Relaxed structures: Si0.09375Ge0.90625/Si on Ge(001)

Each layer is strained to the substrate's lattice, and an alloy is one quasirandom cell.

A superlattice of the two layers (Ge42Si54), relaxed in r2SCAN:
96
Lattice="7.9903 0 0 0 7.9903 0 0 0 32.6311" pbc="T T T"
Si 0.022 0.005 0.705
Ge 3.972 0.005 0.702
Ge 4.001 3.99 0.676
Ge 7.986 3.99 0.678
Si 1.972 0.002 2.064
Ge 6.02 0.028 2.087
Ge 1.998 3.994 2.083
Ge 5.993 3.966 2.109
Ge 1.992 1.967 3.462
Si 5.996 1.992 3.486
Ge 1.992 6.024 3.461
Ge 5.996 5.997 3.485
Ge 4.018 1.988 4.863
Ge 7.965 1.993 4.869
Ge 0.003 5.996 4.893
Ge 3.99 6 4.887
Ge 4 0.004 6.3
Ge 7.986 0.004 6.3
Ge 0 3.99 6.294
Ge 3.995 3.989 6.294
Ge 1.997 0.005 7.708
Ge 5.993 0 7.715
Ge 1.993 3.99 7.714
Ge 5.997 3.995 7.722
Ge 1.993 1.993 9.129
Ge 5.998 1.989 9.136
Ge 1.993 5.997 9.129
Ge 5.998 6.001 9.136
Ge 3.991 1.992 10.536
Ge 3.995 5.998 10.543
Ge 0.005 1.966 10.56
Ge 0.001 6.024 10.565
Ge 3.999 3.991 11.943
Ge 7.986 3.991 11.943
Si 0.022 0.004 11.963
Ge 3.971 0.005 11.966
Si 1.969 0.001 13.319
Ge 6.021 0.028 13.342
Ge 1.996 3.995 13.343
Ge 5.994 3.968 13.368
Ge 1.99 1.965 14.717
Si 5.997 1.991 14.741
Ge 1.99 6.027 14.718
Ge 5.997 5.999 14.744
Ge 4.018 1.985 16.12
Ge 7.965 1.992 16.131
Ge 3.989 6.005 16.145
Ge 0.004 5.998 16.158
Si 3.999 0.006 17.509
Si 7.985 0.006 17.511
Si 0.001 3.989 17.499
Si 3.993 3.99 17.485
Si 1.998 0.007 18.813
Si 5.992 0 18.822
Si 2 3.988 18.806
Si 5.99 3.995 18.805
Si 1.999 1.999 20.133
Si 5.991 2.001 20.13
Si 1.999 5.991 20.121
Si 5.991 5.99 20.129
Si 0 2 21.446
Si 3.995 1.999 21.447
Si 0.002 5.991 21.441
Si 3.993 5.992 21.443
Si 0 -0.001 22.759
Si 3.995 -0.001 22.76
Si 0.001 3.996 22.761
Si 3.994 3.996 22.761
Si 1.998 0 24.078
Si 5.992 -0.001 24.076
Si 1.998 3.995 24.077
Si 5.993 3.996 24.076
Si 1.998 1.999 25.394
Si 5.993 1.999 25.392
Si 1.998 5.991 25.394
Si 5.993 5.992 25.392
Si 0 1.999 26.708
Si 3.996 2.001 26.712
Si 0 5.992 26.707
Si 3.996 5.99 26.71
Si 3.997 3.996 28.036
Si 7.989 3.996 28.026
Si 0.001 7.989 28.02
Si 3.995 7.989 28.021
Si 5.994 -0.001 29.333
Si 1.992 3.998 29.346
Si 1.998 7.988 29.335
Si 5.999 3.996 29.354
Si 1.994 1.992 30.651
Si 5.998 1.986 30.66
Si 1.994 5.998 30.663
Si 5.998 6.005 30.662
Si 0.005 1.966 31.977
Si 3.991 1.991 31.954
Si -0.001 6.024 31.988
Si 3.997 5.999 31.965
